Relaxed surfaces of Sc2AgGa (Fm-3m)

Miller indices refer to the conventional cell with roughly a = 6.7 Å. A slab's termination, or an adsorbate's site, needn't be the most stable one. Unless it was free, the lattice is the bulk crystal's, which may come from another functional.

A (110) slab (7 Ag, 7 Ga and 14 Sc atoms), relaxed in r2SCAN:
28
Lattice="4.7881 0 0 0 6.7715 0 0 0 29.2644" pbc="T T F"
Sc 2.394 1.76 7.444
Ga 0 3.386 7.38
Sc 2.394 5.011 7.444
Ag 0 0 7.628
Ga 2.394 0 9.792
Sc 0 1.697 9.855
Ag 2.394 3.386 9.897
Sc 0 5.074 9.855
Ag 0 0 12.235
Sc 2.394 1.678 12.236
Ga 0 3.386 12.247
Sc 2.394 5.094 12.236
Ga 2.394 0 14.632
Sc 0 1.687 14.632
Ag 2.394 3.386 14.632
Sc 0 5.084 14.632
Ag 0 0 17.029
Sc 2.394 1.678 17.029
Ga 0 3.386 17.018
Sc 2.394 5.094 17.029
Sc 0 1.697 19.409
Ag 2.394 3.386 19.368
Sc 0 5.074 19.409
Ga 2.394 0 19.472
Ag 0 0 21.636
Sc 2.394 1.76 21.82
Sc 2.394 5.011 21.82
Ga 0 3.386 21.884

A (111) slab (8 Ag, 8 Ga and 16 Sc atoms), relaxed in r2SCAN:
32
Lattice="4.7881 0 0 0 8.2933 0 0 0 30.538" pbc="T T F"
Ag 0 0.013 7.768
Sc 0 2.834 8.509
Sc 2.394 6.815 8.482
Ga 2.394 1.378 9.164
Ga 0 5.515 9.304
Sc 2.394 4.092 10.293
Sc 0 0.032 10.419
Ag 2.394 6.857 11.388
Ag 0 2.81 11.465
Sc 2.394 1.363 12.306
Sc 0 5.544 12.357
Ga 0 0.019 13.338
Ga 2.394 4.124 13.255
Sc 0 2.78 14.335
Sc 2.394 6.892 14.285
Ag 2.394 1.345 15.216
Ag 0 5.566 15.322
Sc 2.394 4.131 16.203
Sc 0 0.019 16.254
Ga 2.394 6.892 17.2
Ga 0 2.787 17.283
Sc 2.394 1.368 18.181
Sc 0 5.548 18.233
Ag 2.394 4.101 19.073
Ag 0 0.054 19.15
Sc 2.394 6.88 20.119
Sc 0 2.819 20.245
Ga 2.394 1.396 21.234
Ga 0 5.533 21.374
Sc 2.394 4.077 22.029
Sc 0 0.096 22.056
Ag 2.394 6.899 22.77

A (331) slab (14 Ag, 14 Ga and 28 Sc atoms), relaxed in r2SCAN:
56
Lattice="9.5763 0 0 2.3941 10.4355 0 0 0 25.7744" pbc="T T F"
Ag 2.364 10.192 7.775
Sc 9.442 8.7 7.934
Sc 4.867 8.715 7.975
Ga 2.365 7.252 8.133
Ga 7.155 7.067 8.218
Sc 4.699 5.567 8.58
Sc 9.626 5.566 8.608
Ag 2.387 3.78 9.141
Ag 7.157 4.016 9.094
Sc 4.827 2.149 9.364
Sc 9.519 2.192 9.398
Ga 7.16 0.508 9.621
Ga 2.403 0.636 9.557
Sc 7.149 9.444 10.145
Sc 2.426 9.409 10.305
Ag 9.594 7.793 10.637
Ag 4.795 7.663 10.684
Sc 2.371 6.043 10.875
Sc 7.21 6.085 10.958
Ga 4.787 4.408 11.288
Ga 9.575 4.356 11.348
Sc 7.15 2.687 11.625
Sc 2.422 2.688 11.698
Ag 9.567 1.234 12.247
Ag 4.798 1.081 12.251
Sc 4.768 9.927 12.478
Sc 9.597 9.917 12.521
Ga 2.402 8.169 12.917
Ga 7.174 8.308 12.857
Sc 4.808 6.55 13.297
Sc 9.556 6.56 13.254
Ag 7.192 4.808 13.527
Ag 2.384 4.961 13.524
Sc 4.76 3.354 14.077
Sc 9.609 3.355 14.15
Ga 7.183 1.686 14.426
Ga 2.396 1.633 14.486
Sc 11.942 10.393 14.816
Sc 7.206 10.434 14.899
Ag 9.558 8.684 15.137
Ag 4.781 8.815 15.09
Sc 7.15 7.069 15.469
Sc 2.427 7.033 15.629
Ga 4.779 5.406 16.217
Ga 9.599 5.533 16.153
Sc 7.24 3.85 16.376
Sc 2.356 3.893 16.41
Ag 4.796 2.262 16.634
Ag 9.601 2.026 16.68
Sc 2.483 0.475 17.194
Sc 7.133 0.475 17.166
Ga 7.211 9.225 17.641
Ga 2.421 9.41 17.556
Sc 4.71 7.762 17.799
Sc 9.711 7.778 17.84
Ag 7.212 6.285 17.999

A (211) slab (8 Ag, 8 Ga and 16 Sc atoms), relaxed in r2SCAN:
32
Lattice="4.7881 0 0 0 11.7285 0 0 0 24.5755" pbc="T T F"
Sc 0 2.936 7.598
Ga 0 5.808 7.737
Sc 0 8.705 7.664
Ag 0 11.707 7.701
Ag 2.394 7.492 8.474
Ga 2.394 1.805 8.586
Sc 2.394 4.717 8.781
Sc 2.394 10.634 8.793
Sc 0 1.024 10.244
Ag 0 4.077 10.335
Sc 0 6.907 10.307
Ga 0 9.834 10.352
Sc 2.394 2.843 11.52
Ga 2.394 5.742 11.539
Sc 2.394 8.663 11.491
Ag 2.394 11.507 11.521
Ga 0 2.077 13.037
Sc 0 4.976 13.056
Ag 0 8.041 13.055
Sc 0 10.884 13.085
Ag 2.394 3.742 14.24
Ga 2.394 9.713 14.224
Sc 2.394 0.912 14.268
Sc 2.394 6.795 14.332
Sc 0 3.103 15.794
Sc 0 8.914 15.782
Ga 0 6.014 15.99
Ag 0 0.327 16.102
Ga 2.394 2.011 16.838
Ag 2.394 7.841 16.875
Sc 2.394 10.842 16.912
Sc 2.394 4.883 16.977
